Relaxed structures from a DFT study of these cases:
- an O vacancy with added H near the interface of amorphous HfO2 on amorphous In2O3
- an O vacancy near the interface of amorphous HfO2 on amorphous In2O3

They can include metastable forms and reference structures, such as a clean host or a free molecule. Learned potentials proposed many of the starting structures, and made any amorphous part.

A periodic cell (HHf40In52O158, net moment 1 μB), relaxed in r2SCAN:
251
Lattice="11 0 0 0 11 0 0 0 26.2338" pbc="T T T"
O 10.866 9.476 0.009
Hf 7.689 8.13 0.23
O 5.81 9.471 0.222
Hf 5.518 5.523 0.328
O 9.492 7.132 0.263
O 10.972 4.55 0.406
O 3.827 6.492 0.497
In 9.811 0.219 0.646
O 1.042 0.833 0.551
O 7.719 0.832 0.721
In 1.756 5.699 0.693
O 2.703 3.687 0.992
O 2.774 9.705 1.097
In 5.721 0.342 1.39
In 0.744 2.89 1.403
In 4.283 8.31 1.449
O 3.772 1.28 1.596
O 6.431 7.194 1.611
O 8.647 9.323 1.665
O 9.873 1.979 1.885
In 10.711 8.348 1.928
In 7.918 2.907 2.05
O 5.545 4.628 2.089
O 1.526 7.317 2.108
In 2.113 0.159 2.465
O 6.098 2.03 2.61
In 4.183 3.078 2.711
O 1.014 4.803 2.867
O 8.251 4.815 2.893
O 0.176 10.213 3.058
O 5.606 10.165 3.202
O 1.35 1.971 3.271
In 6.484 5.948 3.447
O 4.248 7.501 3.411
In 7.482 9.216 3.358
In 10.127 5.343 3.598
In 2.347 6.468 3.825
O 10.045 7.468 3.756
In 10.254 1.446 3.923
O 8.223 2.078 4.096
O 3.492 4.517 4.178
O 7.166 7.585 4.486
O 2.665 10.571 4.493
In 6.329 0.98 4.572
O 4.351 2.001 4.645
In 1.568 3.618 4.649
O 10.428 3.445 4.739
In 4.222 9.053 4.869
O 7.904 10.5 4.919
In 0.775 9.606 5.043
O 2.23 8.069 5.307
O 6.414 5.001 5.4
In 8.29 3.583 5.588
O 1.279 5.597 5.566
O 10.696 0.486 5.694
O 9.216 5.494 5.653
In 8.957 7.526 5.658
In 4.787 3.716 5.827
In 3.196 0.869 6.14
O 5.086 10.677 6.161
O 6.677 2.383 6.25
O 1.829 2.556 6.422
O 10.355 8.907 6.48
O 4.609 7.899 6.65
In 8.976 10.557 6.676
In 10.765 4.956 6.99
In 2.631 6.742 7.012
In 6.021 6.329 7.145
O 7.57 7.896 7.18
O 4.178 5.189 7.251
O 9.639 3.125 7.429
In 0.328 1.595 7.53
O 4.2 2.325 7.477
O 1.873 10.893 7.616
In 5.995 1.362 7.909
In 5.712 9.322 7.883
O 1.562 5.025 8.138
O 7.395 10.753 8.099
O 10.068 6.464 8.281
O 10.116 0.12 8.404
In 2.969 3.617 8.548
O 7.292 5.139 8.591
O 1.694 7.71 8.592
In 0.382 9.299 8.573
O 4.703 10.937 9.037
In 8.263 7.176 9.081
O 5.954 7.635 9.122
In 8.711 3.506 9.348
O 1.503 2.17 9.364
In 2.66 0.348 9.61
O 6.629 2.372 9.636
In 0.68 6.09 9.689
O 9.57 8.858 9.692
O 10.443 4.396 10.031
In 8.624 10.807 9.995
O 4.05 4.182 10.192
In 6.042 4.477 10.174
O 1.334 9.996 10.465
O 9.346 1.809 10.642
In 5.577 0.816 10.89
O 6.678 10 10.89
In 0.365 2.883 11.084
O 7.93 7.306 11.19
In 5.686 7.998 11.172
O 7.839 4.262 11.309
O 3.583 7.429 11.261
O 3.595 1.125 11.358
O 0.481 7.145 11.452
O 1.689 4.696 11.567
O 5.743 5.89 11.741
In 9.707 8.265 11.797
In 3.663 5.412 11.949
In 2.011 8.605 11.855
O 9.052 10.283 12.065
In 8.292 2.582 12.425
O 6.734 1.197 12.531
O 0.966 1.595 12.747
In 7.682 5.861 12.737
O 10.239 3.671 12.895
In 0.226 5.501 12.922
In 3.041 2.251 13.037
O 4.468 3.701 13.129
O 5.846 8.658 13.212
In 7.208 10.245 13.194
In 10.534 0.011 13.281
O 0.213 9.046 13.3
O 9.517 6.793 13.407
O 3.124 9.068 13.564
O 9.28 1.558 14.02
O 7.229 3.517 14.171
O 3.991 6.086 14.164
O 1.619 3.914 14.252
O 3.666 1.014 14.594
Hf 0.131 2.654 14.608
O 6.73 6.041 14.582
O 0.794 6.432 14.721
Hf 4.539 8.093 14.712
O 8.747 9.261 14.706
Hf 5.417 4.336 14.792
In 2.255 10.429 14.839
O 6.913 0.35 15.137
O 0.509 0.541 15.136
Hf 10.458 8.021 15.102
Hf 2.441 5.517 15.499
Hf 7.952 2.224 15.6
O 9.694 3.643 15.659
O 1.21 8.813 15.728
O 3.606 3.873 15.944
O 6.167 8.428 15.877
Hf 4.983 0.609 16.124
O 3.889 9.763 16.076
O 5.911 2.609 16.235
O 9.252 6.547 16.274
O 3.354 7.182 16.338
Hf 7.16 6.847 16.441
Hf 8.115 10.083 16.476
O 9.14 0.854 16.599
O 0.894 2.431 16.628
O 5.707 5.368 16.705
O 10.099 9.459 16.945
Hf 9.393 4.75 17.282
Hf 0.089 0.722 17.382
O 1.728 5.067 17.353
Hf 2.282 8.505 17.387
O 8.036 3.242 17.47
O 6.284 10.729 17.476
O 3.715 1.186 17.579
Hf 2.57 3.154 17.613
O 7.882 8.384 17.751
O 1.599 10.436 17.81
Hf 6.236 3.99 17.99
O 0.659 7.495 18.139
O 7.646 5.623 18.251
O 4.399 3.424 18.553
O 10.604 4.444 18.782
Hf 9.932 8.625 18.822
O 8.514 10.37 18.859
O 1.532 1.64 18.983
O 10.111 1.518 19.057
Hf 6.604 9.66 19.102
Hf 3.051 0.194 19.214
O 3.191 9.074 19.2
Hf 1.203 5.812 19.349
O 5.84 7.831 19.356
O 2.13 3.896 19.615
O 3.124 6.315 19.55
O 9.035 7.207 19.915
O 5.009 10.723 19.884
Hf 0.244 2.921 20.116
O 6.122 4.449 20.084
Hf 7.128 6.39 20.211
O 10.593 9.887 20.265
Hf 8.913 0.614 20.444
Hf 4.096 3.623 20.52
Hf 4.028 7.685 20.506
O 7.19 1.78 20.597
O 0.476 7.36 20.64
H 0.985 0.048 20.722
O 3.664 1.657 20.773
O 7.186 10.214 21.057
O 0.274 4.88 21.178
O 1.817 10.761 21.153
O 9.585 2.476 21.337
O 8.42 5.103 21.27
O 5.465 6.652 21.502
Hf 5.623 0.735 21.556
Hf 7.43 3.471 21.833
Hf 9.87 6.479 21.838
Hf 0.831 8.936 21.79
O 1.099 2.436 21.973
O 3.194 4.687 21.954
O 7.792 7.564 22.005
O 2.777 8.067 22.056
O 5.359 2.813 22.156
O 9.326 0.096 22.368
O 10 8.478 22.638
O 4.193 10.876 22.698
Hf 2.5 1.105 22.874
Hf 8.029 9.536 22.881
Hf 1.314 4.44 23.003
O 6.447 4.775 23.172
O 0.668 6.469 23.165
Hf 10.223 1.77 23.29
Hf 6.476 6.794 23.387
O 6.747 0.299 23.48
O 8.203 2.737 23.497
Hf 4.428 4.402 23.61
O 6.133 8.823 23.611
O 0.828 0.579 23.81
O 2.986 2.821 23.826
O 9.223 6.239 23.89
O 1.135 9.003 23.86
O 10.754 3.64 23.987
O 4.558 6.434 23.976
Hf 2.609 7.283 24.062
O 2.508 5.208 24.463
Hf 5.012 10.283 24.545
Hf 10.45 7.843 24.715
O 8.555 8.981 24.791
O 3.147 0.451 24.87
O 3.495 8.921 24.914
O 9.364 1.085 25.009
Hf 7.435 1.754 25.114
In 9.393 4.732 25.343
O 6.886 6.534 25.411
O 4.976 3.896 25.498
O 5.485 1.125 25.567
O 1.231 7.277 25.617
Hf 1.763 10.123 25.565
In 3.567 2.257 25.904
O 7.848 3.549 26.161

A periodic cell (HHf40In52O158, net moment 1 μB), relaxed in r2SCAN:
251
Lattice="11 0 0 0 11 0 0 0 26.2338" pbc="T T T"
O 10.88 9.452 0.009
O 9.546 7.096 0.219
Hf 7.726 8.122 0.196
O 5.921 9.457 0.191
O 0.072 4.545 0.31
Hf 5.585 5.47 0.336
O 1.079 0.76 0.581
In 1.849 5.71 0.575
O 3.925 6.471 0.561
In 9.847 0.202 0.688
O 7.718 0.873 0.775
O 2.736 3.663 0.996
O 2.871 9.602 1.18
In 5.727 0.306 1.4
In 0.769 2.917 1.438
O 3.779 1.24 1.597
O 6.499 7.177 1.633
In 4.46 8.28 1.561
O 8.677 9.303 1.653
O 9.9 1.992 1.889
In 10.713 8.281 1.921
In 7.908 2.881 2.074
O 5.604 4.557 2.096
O 1.501 7.207 2.089
In 2.129 0.121 2.478
O 6.095 1.957 2.668
In 4.188 3.038 2.71
O 0.979 4.709 2.881
O 8.251 4.775 2.949
O 0.193 10.154 3.035
O 5.526 9.934 3.06
O 1.363 1.928 3.291
In 7.481 9.153 3.329
In 6.457 5.918 3.479
O 4.297 7.352 3.481
In 10.131 5.316 3.638
In 2.35 6.395 3.802
O 10.044 7.443 3.768
In 10.267 1.441 3.927
O 8.233 2.046 4.113
O 3.487 4.465 4.172
O 7.172 7.553 4.503
O 2.664 10.522 4.503
In 6.334 0.968 4.617
O 4.345 1.964 4.661
In 1.565 3.575 4.67
O 10.425 3.411 4.788
In 4.21 8.985 4.871
O 7.855 10.458 4.891
In 0.763 9.555 5.022
O 2.22 8.017 5.274
O 6.405 4.972 5.425
In 8.288 3.565 5.594
O 1.267 5.56 5.562
O 10.686 0.446 5.681
O 9.213 5.471 5.679
In 8.95 7.498 5.676
In 4.776 3.687 5.835
In 3.193 0.826 6.145
O 5.088 10.634 6.127
O 6.677 2.365 6.268
O 1.829 2.522 6.441
O 10.343 8.888 6.474
O 4.588 7.874 6.672
In 8.959 10.536 6.651
In 10.758 4.928 7.017
In 2.613 6.716 7.004
In 6.005 6.307 7.161
O 7.554 7.883 7.189
O 4.163 5.162 7.25
O 9.623 3.096 7.436
In 0.315 1.569 7.529
O 4.194 2.296 7.483
O 1.863 10.869 7.618
In 5.991 1.352 7.929
In 5.709 9.302 7.882
O 1.56 5.015 8.142
O 7.386 10.741 8.081
O 10.066 6.466 8.281
O 10.098 0.099 8.389
In 2.959 3.596 8.548
O 7.279 5.126 8.594
O 1.688 7.698 8.585
In 0.367 9.281 8.568
O 4.694 10.918 9.029
In 8.257 7.162 9.087
O 5.943 7.618 9.13
In 8.694 3.49 9.344
O 1.494 2.155 9.365
In 2.65 0.334 9.605
O 6.618 2.364 9.65
In 0.681 6.085 9.7
O 9.558 8.851 9.692
O 10.438 4.383 9.987
In 8.616 10.799 9.988
O 4.037 4.175 10.193
In 6.029 4.474 10.182
O 1.317 9.992 10.458
O 9.338 1.802 10.638
In 5.569 0.796 10.893
O 6.677 9.995 10.876
In 0.355 2.895 11.075
O 7.921 7.302 11.192
In 5.685 7.995 11.177
O 7.836 4.266 11.297
O 3.576 7.438 11.264
O 3.588 1.105 11.356
O 1.669 4.725 11.541
O 0.468 7.157 11.454
O 5.733 5.886 11.748
In 9.692 8.274 11.8
In 3.648 5.422 11.943
In 2 8.611 11.852
O 9.037 10.291 12.063
In 8.276 2.585 12.412
O 6.719 1.198 12.531
O 0.967 1.615 12.744
In 7.684 5.855 12.74
O 10.231 3.69 12.867
In 0.227 5.519 12.94
In 3.046 2.251 13.021
O 4.445 3.719 13.121
O 5.83 8.676 13.208
In 7.198 10.256 13.215
In 10.517 0.036 13.273
O 0.202 9.075 13.296
O 9.511 6.808 13.408
O 3.115 9.093 13.555
O 9.268 1.583 14.007
O 7.206 3.545 14.15
O 1.591 3.971 14.24
O 3.987 6.109 14.167
O 3.644 1.047 14.608
Hf 0.124 2.685 14.595
O 6.727 6.072 14.575
O 0.79 6.479 14.731
Hf 4.521 8.118 14.709
O 8.715 9.289 14.699
Hf 5.394 4.371 14.783
In 2.239 10.463 14.809
O 6.884 0.385 15.148
O 0.495 0.574 15.135
Hf 10.45 8.066 15.099
Hf 2.429 5.546 15.515
Hf 7.93 2.246 15.581
O 9.688 3.689 15.617
O 1.199 8.868 15.725
O 3.593 3.895 15.93
O 6.143 8.468 15.876
O 3.847 9.797 16.09
Hf 4.925 0.659 16.185
O 5.897 2.648 16.238
O 9.248 6.597 16.257
O 3.345 7.216 16.336
Hf 7.151 6.891 16.424
Hf 8.082 10.12 16.475
O 9.123 0.881 16.573
O 0.88 2.478 16.613
O 5.697 5.415 16.692
O 10.075 9.479 16.912
Hf 9.4 4.799 17.237
Hf 0.073 0.768 17.369
O 8.044 3.289 17.429
O 1.74 5.105 17.366
Hf 2.298 8.579 17.369
O 6.249 10.764 17.482
O 3.662 1.217 17.63
Hf 2.575 3.155 17.625
O 7.864 8.417 17.754
O 1.542 10.457 17.882
Hf 6.248 4.032 17.959
O 0.686 7.541 18.145
O 7.659 5.664 18.219
O 4.41 3.492 18.533
O 10.596 4.53 18.762
Hf 9.932 8.661 18.787
O 8.486 10.415 18.831
O 10.03 1.61 18.985
O 1.469 1.692 18.967
Hf 6.578 9.717 19.116
O 3.206 9.063 19.204
Hf 2.927 0.191 19.363
Hf 1.237 5.868 19.356
O 5.867 7.872 19.383
O 2.125 3.923 19.602
O 3.201 6.241 19.613
O 9.103 7.205 19.887
O 4.979 10.796 19.912
Hf 0.17 2.988 20.018
O 6.171 4.485 20.054
Hf 7.184 6.421 20.185
O 10.532 9.927 20.239
Hf 8.988 0.594 20.434
Hf 4.15 3.778 20.49
Hf 4.062 7.685 20.511
O 7.273 1.813 20.645
O 0.563 7.43 20.672
O 3.642 1.795 20.768
O 7.187 10.252 21.059
H 2.177 2.47 21.218
O 0.291 4.934 21.173
O 1.981 10.763 21.227
O 8.452 5.129 21.273
O 9.738 2.425 21.377
Hf 5.663 0.791 21.547
O 5.511 6.626 21.494
Hf 0.884 9.112 21.736
O 1.364 2.533 21.787
Hf 9.923 6.543 21.818
Hf 7.447 3.512 21.853
O 3.202 4.714 21.996
O 7.827 7.588 21.972
O 5.387 2.877 22.114
O 2.832 8.071 22.052
O 9.318 0.088 22.384
O 10.046 8.524 22.633
O 4.306 10.911 22.735
Hf 2.532 0.973 22.91
Hf 8.05 9.54 22.878
Hf 1.329 4.501 23.017
O 6.477 4.761 23.214
O 0.676 6.471 23.232
Hf 10.141 1.727 23.369
Hf 6.523 6.779 23.37
O 6.798 0.295 23.534
O 8.18 2.727 23.511
Hf 4.454 4.368 23.63
O 6.173 8.8 23.609
O 0.785 0.676 23.729
O 3.039 2.764 23.828
O 1.203 9.074 23.816
O 10.792 3.606 23.911
O 9.23 6.264 23.859
O 4.597 6.408 23.964
Hf 2.683 7.31 24.001
O 2.524 5.22 24.51
Hf 5.073 10.258 24.555
Hf 10.505 7.878 24.673
O 8.604 8.979 24.781
O 3.116 0.343 24.891
O 3.591 8.867 24.917
O 9.318 1.065 25.068
Hf 7.406 1.772 25.157
In 9.421 4.789 25.349
O 6.918 6.523 25.41
O 5.001 3.858 25.513
O 5.469 1.11 25.588
O 1.352 7.433 25.61
Hf 1.845 9.946 25.685
In 3.533 2.2 25.895
O 7.871 3.588 26.176

A periodic cell (HHf40In52O158, charge -1), relaxed in r2SCAN:
251
Lattice="11 0 0 0 11 0 0 0 26.2338" pbc="T T T"
O 7.782 3.712 0.01
O 10.872 9.512 0.02
Hf 7.727 8.129 0.216
Hf 5.716 5.404 0.34
O 9.545 7.143 0.262
O 5.835 9.442 0.297
O 0.027 4.614 0.444
In 1.88 5.705 0.467
O 4.004 6.386 0.493
In 9.832 0.265 0.647
O 1.044 0.851 0.621
O 7.717 0.922 0.779
O 2.738 3.699 1.031
O 2.769 9.683 1.115
In 4.251 8.257 1.333
In 5.724 0.33 1.418
In 0.771 2.944 1.451
O 3.78 1.275 1.622
O 6.632 7.077 1.629
O 8.67 9.356 1.658
O 9.903 2.023 1.923
In 10.758 8.305 1.873
O 1.567 7.215 2.023
In 7.907 2.857 2.073
O 5.607 4.564 2.142
In 2.115 0.155 2.461
O 6.091 1.994 2.69
In 4.189 3.061 2.734
O 1.008 4.744 2.95
O 8.242 4.674 3.147
O 0.214 10.153 3.068
O 1.372 1.956 3.323
O 4.291 7.487 3.339
In 7.514 9.181 3.332
O 5.643 10.166 3.268
In 6.476 5.942 3.474
In 10.154 5.336 3.647
O 10.045 7.456 3.729
In 2.376 6.412 3.755
In 10.292 1.439 3.94
O 8.249 1.958 4.122
O 3.505 4.516 4.199
O 7.162 7.584 4.503
O 2.688 10.547 4.51
In 6.338 0.927 4.603
O 4.33 1.997 4.682
In 1.575 3.605 4.701
O 10.425 3.416 4.816
In 4.255 9.031 4.815
In 0.801 9.563 5.03
O 7.905 10.399 4.965
O 2.258 8.018 5.233
O 6.397 5.018 5.439
In 8.273 3.598 5.482
O 1.26 5.59 5.582
O 10.729 0.453 5.701
O 9.223 5.503 5.693
In 8.952 7.529 5.654
In 4.796 3.705 5.845
In 3.199 0.85 6.154
O 6.682 2.393 6.239
O 5.102 10.684 6.176
O 1.837 2.544 6.467
O 10.379 8.878 6.474
O 4.618 7.91 6.617
In 9.005 10.543 6.677
In 10.743 4.927 7.029
In 2.611 6.717 6.973
In 6.006 6.335 7.17
O 7.581 7.884 7.2
O 4.164 5.191 7.251
O 9.626 3.092 7.449
In 0.319 1.584 7.546
O 4.208 2.325 7.493
O 1.882 10.881 7.622
In 6.003 1.361 7.902
In 5.718 9.325 7.874
O 1.556 5.002 8.142
O 7.405 10.76 8.082
O 10.082 6.454 8.319
O 10.124 0.094 8.409
In 2.955 3.595 8.559
O 7.271 5.136 8.608
O 1.697 7.684 8.559
In 0.381 9.264 8.589
O 4.7 10.937 9.024
In 8.269 7.155 9.092
O 5.916 7.634 9.105
O 1.493 2.149 9.375
In 8.688 3.488 9.353
In 2.657 0.333 9.618
O 6.611 2.366 9.637
In 0.709 6.056 9.719
O 9.559 8.854 9.69
O 10.438 4.359 10.001
In 8.612 10.796 10.002
O 4.028 4.193 10.191
In 6.021 4.469 10.192
O 1.348 9.962 10.446
O 9.309 1.798 10.636
O 6.669 9.993 10.838
In 5.568 0.794 10.897
In 0.341 2.869 11.099
O 7.905 7.3 11.179
In 5.662 8.002 11.163
O 7.817 4.258 11.313
O 3.551 7.434 11.259
O 3.59 1.131 11.35
O 0.45 7.15 11.445
O 1.656 4.733 11.53
O 5.72 5.899 11.73
In 9.677 8.266 11.808
In 1.982 8.602 11.899
In 3.64 5.419 11.973
O 9.026 10.286 12.059
In 8.264 2.581 12.441
O 6.719 1.171 12.54
O 0.948 1.586 12.739
In 7.642 5.866 12.756
O 10.213 3.674 12.875
In 0.198 5.506 12.935
In 3.027 2.238 13.061
O 4.448 3.699 13.113
O 5.832 8.669 13.186
In 7.199 10.243 13.249
O 0.189 9.037 13.28
O 9.476 6.791 13.399
In 10.474 10.982 13.351
O 3.121 9.098 13.569
O 9.25 1.564 14.021
O 3.958 6.094 14.143
O 7.19 3.503 14.175
O 1.593 3.923 14.215
O 3.677 1.005 14.596
Hf 0.106 2.665 14.612
O 6.675 6.048 14.586
O 0.754 6.425 14.731
Hf 4.528 8.107 14.723
O 8.751 9.336 14.669
Hf 5.384 4.331 14.813
In 2.246 10.453 14.875
O 0.497 0.574 15.133
Hf 10.423 8.026 15.135
O 6.88 0.348 15.205
Hf 2.416 5.519 15.508
Hf 7.924 2.227 15.627
O 9.661 3.647 15.642
O 1.193 8.819 15.68
O 6.194 8.452 15.844
O 3.581 3.876 15.912
O 3.883 9.751 16.076
Hf 4.926 0.607 16.21
O 9.197 6.528 16.247
O 5.893 2.607 16.272
O 3.338 7.194 16.305
Hf 7.125 6.84 16.479
Hf 8.087 10.081 16.5
O 9.13 0.843 16.588
O 0.86 2.482 16.625
O 5.701 5.348 16.711
O 10.048 9.369 16.876
Hf 9.389 4.745 17.298
Hf 0.067 0.795 17.396
O 1.726 5.087 17.355
Hf 2.228 8.491 17.37
O 3.596 1.221 17.531
O 8.039 3.223 17.479
Hf 2.569 3.163 17.646
O 6.184 10.685 17.61
O 7.889 8.369 17.734
O 1.515 10.468 17.737
Hf 6.231 3.984 18.02
O 0.599 7.474 18.069
O 7.664 5.595 18.25
O 4.354 3.586 18.544
O 10.593 4.48 18.804
Hf 9.952 8.623 18.817
O 8.535 10.373 18.794
O 10.096 1.602 19.045
O 1.526 1.688 19.016
O 5.875 7.663 19.143
O 3.016 9.147 19.122
Hf 6.662 9.519 19.122
Hf 2.907 0.183 19.321
Hf 1.258 5.874 19.37
O 3.073 6.574 19.445
O 2.122 3.927 19.644
O 8.985 7.266 19.91
O 4.423 1.408 20.074
O 6.187 4.399 20.112
Hf 0.222 2.978 20.16
Hf 7.127 6.35 20.226
O 10.576 9.956 20.209
O 4.99 9.949 20.322
Hf 8.98 0.599 20.431
Hf 4.118 7.921 20.436
O 7.227 1.729 20.628
Hf 4.09 3.434 20.557
O 0.45 7.473 20.594
O 7.346 10.204 21.028
O 0.297 4.946 21.2
O 1.993 10.858 21.225
O 9.522 2.53 21.334
O 8.458 5.126 21.295
O 5.49 6.787 21.442
Hf 5.688 0.592 21.457
H 2.983 2.27 21.497
Hf 0.888 9.151 21.683
Hf 7.432 3.465 21.797
Hf 9.896 6.56 21.828
O 3.21 4.682 21.958
O 7.832 7.576 22.045
O 2.794 8.138 21.973
O 0.916 2.488 22.098
O 5.341 2.777 22.168
O 9.375 0.149 22.393
O 10.044 8.562 22.62
O 4.269 0.106 22.789
Hf 2.423 1.125 22.923
Hf 8.098 9.568 22.903
Hf 1.312 4.465 23.026
O 6.416 4.823 23.108
O 0.705 6.526 23.163
Hf 10.198 1.855 23.306
Hf 6.427 6.847 23.346
O 8.173 2.814 23.538
O 6.852 0.303 23.581
Hf 4.422 4.404 23.576
O 6.151 8.88 23.604
O 1.18 9.107 23.779
O 0.761 0.654 23.94
O 2.913 2.883 23.916
O 9.305 6.307 23.912
O 4.513 6.466 23.862
Hf 2.628 7.361 23.928
O 10.726 3.735 24.044
O 2.489 5.286 24.514
Hf 5.032 10.345 24.529
Hf 10.502 7.897 24.657
O 8.611 9.014 24.809
O 3.135 0.454 24.931
O 3.539 8.937 24.9
O 9.341 1.195 25.077
Hf 7.416 1.794 25.105
In 9.417 4.811 25.388
O 6.891 6.58 25.365
O 5.014 3.874 25.478
O 5.488 1.125 25.62
O 1.317 7.442 25.581
Hf 1.766 10.109 25.553
In 3.562 2.272 25.91

A periodic cell (HHf40In52O158, charge -1), relaxed in r2SCAN:
251
Lattice="11 0 0 0 11 0 0 0 26.2338" pbc="T T T"
O 7.741 3.772 0.028
O 10.871 9.532 0.018
O 9.511 7.178 0.249
Hf 7.683 8.171 0.198
Hf 5.754 5.426 0.349
O 5.79 9.455 0.324
O 10.993 4.62 0.426
In 1.861 5.707 0.469
O 4.01 6.386 0.468
In 9.801 0.267 0.627
O 1.031 0.873 0.581
O 7.699 0.936 0.757
O 2.705 3.71 0.993
O 2.747 9.722 1.086
In 4.178 8.255 1.317
In 5.698 0.343 1.429
In 0.747 2.95 1.436
O 3.755 1.299 1.616
O 6.672 7.055 1.621
O 8.665 9.388 1.646
O 9.892 2.013 1.905
In 10.752 8.317 1.869
O 1.59 7.246 2.015
In 7.908 2.868 2.078
O 5.591 4.582 2.148
In 2.104 0.168 2.456
O 6.086 2.01 2.674
In 4.181 3.073 2.724
O 1.015 4.76 2.927
O 0.222 10.153 3.084
O 8.239 4.67 3.167
O 1.359 1.962 3.303
O 4.297 7.494 3.319
In 7.539 9.183 3.334
O 5.67 10.177 3.27
In 6.476 5.95 3.477
In 10.16 5.333 3.647
O 10.021 7.449 3.702
In 2.377 6.414 3.753
In 10.289 1.408 3.926
O 8.253 1.938 4.093
O 3.495 4.52 4.195
O 7.156 7.593 4.51
O 2.716 10.533 4.482
In 6.352 0.92 4.579
O 4.331 2.001 4.658
In 1.565 3.602 4.694
O 10.419 3.403 4.767
In 4.287 9.022 4.813
O 7.941 10.39 4.968
In 0.84 9.572 5.061
O 2.286 8.006 5.24
O 6.403 5.015 5.428
In 8.291 3.589 5.459
O 1.243 5.582 5.574
In 8.956 7.518 5.645
O 10.736 0.435 5.695
O 9.243 5.493 5.707
In 4.802 3.699 5.833
In 3.22 0.842 6.125
O 5.146 10.688 6.146
O 6.691 2.395 6.194
O 1.838 2.519 6.446
O 10.401 8.841 6.472
O 4.659 7.897 6.61
In 9.03 10.511 6.691
In 2.628 6.68 6.967
In 10.748 4.904 7.06
In 6.031 6.307 7.17
O 7.612 7.863 7.217
O 4.186 5.174 7.253
O 9.635 3.045 7.402
In 0.343 1.533 7.541
O 4.229 2.301 7.466
O 1.907 10.824 7.546
In 6.026 1.306 7.814
In 5.775 9.276 7.87
O 1.59 4.957 8.121
O 7.438 10.725 8.094
O 10.165 0.028 8.419
O 10.112 6.43 8.369
In 2.968 3.536 8.562
O 7.3 5.106 8.577
O 1.72 7.625 8.558
In 0.364 9.166 8.602
O 4.73 10.882 8.939
In 8.28 7.105 9.121
O 5.946 7.583 9.121
In 8.716 3.404 9.321
O 1.536 2.06 9.355
In 2.681 0.221 9.546
O 6.646 2.336 9.54
In 0.757 5.974 9.738
O 9.558 8.816 9.746
O 10.513 4.219 9.912
In 8.646 10.731 10.057
O 4.068 4.087 10.197
In 6.052 4.431 10.153
O 1.389 9.869 10.406
O 9.318 1.708 10.62
In 5.613 0.778 10.759
O 6.66 9.951 10.836
In 0.388 2.769 11.103
O 7.861 4.197 11.246
O 7.918 7.228 11.211
In 5.677 7.915 11.188
O 3.645 0.985 11.263
O 3.565 7.358 11.265
O 0.446 7.104 11.432
O 1.682 4.697 11.475
O 5.745 5.804 11.743
In 9.684 8.207 11.862
In 1.982 8.534 11.903
In 3.66 5.345 11.966
O 8.933 10.181 12.2
In 8.299 2.525 12.4
O 6.657 1.219 12.459
O 1.1 1.661 12.787
O 10.216 3.604 12.814
In 7.695 5.747 12.758
In 0.239 5.418 12.914
In 3.151 2.063 12.965
O 4.398 3.649 13.143
O 5.82 8.614 13.201
In 7.018 10.285 13.185
O 0.222 8.974 13.333
O 9.527 6.694 13.41
O 3.116 8.987 13.585
In 10.145 10.682 13.831
O 9.253 1.532 14.003
O 7.193 3.498 14.097
O 4.052 6.047 14.181
O 1.473 4.044 14.281
O 0.953 6.542 14.538
O 3.684 0.865 14.552
Hf 0.159 2.588 14.575
O 6.766 6.005 14.591
Hf 5.401 4.329 14.797
Hf 4.535 8.064 14.785
In 2.199 10.327 14.843
O 8.963 9.249 14.931
O 6.902 0.282 15.139
O 0.518 0.508 15.19
Hf 10.547 7.826 15.175
Hf 2.441 5.512 15.486
Hf 7.912 2.195 15.575
O 9.65 3.559 15.583
O 3.578 3.871 15.931
O 6.202 8.388 15.886
O 1.14 8.823 15.898
O 3.824 9.713 16.116
Hf 4.891 0.588 16.199
O 5.873 2.582 16.208
O 9.323 6.361 16.152
O 3.316 7.198 16.306
Hf 7.23 6.825 16.446
O 9.094 0.905 16.592
O 0.883 2.448 16.586
O 5.713 5.348 16.702
Hf 8.081 10.099 16.683
Hf 9.413 4.644 17.229
O 1.629 5.095 17.286
O 10.146 9.865 17.299
O 8.001 3.197 17.439
Hf 0.075 0.71 17.483
O 3.559 1.224 17.528
O 6.145 10.612 17.472
Hf 2.517 3.185 17.61
O 8.246 8.248 17.567
Hf 2.381 8.486 17.55
Hf 6.224 3.966 17.986
O 0.479 7.491 18.013
O 1.563 10.374 18.103
O 7.704 5.573 18.205
O 4.376 3.416 18.566
O 10.578 4.457 18.787
Hf 9.957 8.642 18.882
O 8.165 10.346 18.943
O 1.492 1.787 18.988
O 10.049 1.564 19.073
O 2.858 6.895 19.115
O 5.953 7.77 19.142
O 3.668 9.328 19.051
Hf 1.11 5.927 19.279
Hf 6.197 9.786 19.314
Hf 2.957 0.311 19.381
O 2.156 4.09 19.596
O 5.032 0.367 19.803
O 9.027 7.192 19.935
O 6.135 4.481 20.046
Hf 0.196 2.995 20.141
Hf 7.143 6.422 20.107
O 10.387 10.008 20.333
Hf 8.863 0.617 20.442
Hf 4.072 3.709 20.526
Hf 4.072 7.786 20.477
O 0.42 7.573 20.556
O 7.214 1.92 20.68
O 3.5 1.855 20.95
H 5.146 9.245 20.971
O 0.252 5.01 21.16
O 7.093 10.4 21.18
O 1.931 10.793 21.2
O 8.405 5.212 21.337
O 9.566 2.568 21.362
O 5.452 6.646 21.38
Hf 5.626 0.931 21.622
Hf 0.793 9.197 21.72
Hf 9.86 6.609 21.826
Hf 7.446 3.585 21.874
O 3.175 4.835 21.932
O 2.731 8.115 21.936
O 1.045 2.563 22.008
O 7.742 7.706 21.992
O 5.356 2.962 22.188
O 9.265 0.219 22.423
O 9.975 8.594 22.656
O 4.251 0.027 22.772
Hf 2.45 1.149 22.811
Hf 8.02 9.627 22.913
Hf 1.289 4.525 22.979
O 0.67 6.563 23.137
O 6.419 4.886 23.225
Hf 10.204 1.876 23.294
Hf 6.397 6.903 23.299
O 6.777 0.42 23.636
O 8.189 2.888 23.576
Hf 4.401 4.492 23.609
O 6.155 8.921 23.71
O 0.775 0.67 23.815
O 2.971 2.906 23.805
O 4.473 6.558 23.81
O 1.142 9.118 23.799
O 9.253 6.341 23.902
Hf 2.577 7.397 23.928
O 10.743 3.758 24.006
O 2.477 5.305 24.487
Hf 5.001 10.375 24.561
Hf 10.453 7.935 24.676
O 8.598 9.099 24.831
O 3.105 0.513 24.876
O 3.492 8.975 24.904
O 9.347 1.252 25.07
Hf 7.399 1.838 25.129
O 6.847 6.647 25.337
In 9.395 4.83 25.358
O 4.986 3.92 25.476
Hf 1.748 10.17 25.537
O 1.268 7.413 25.576
O 5.451 1.168 25.655
In 3.545 2.303 25.881
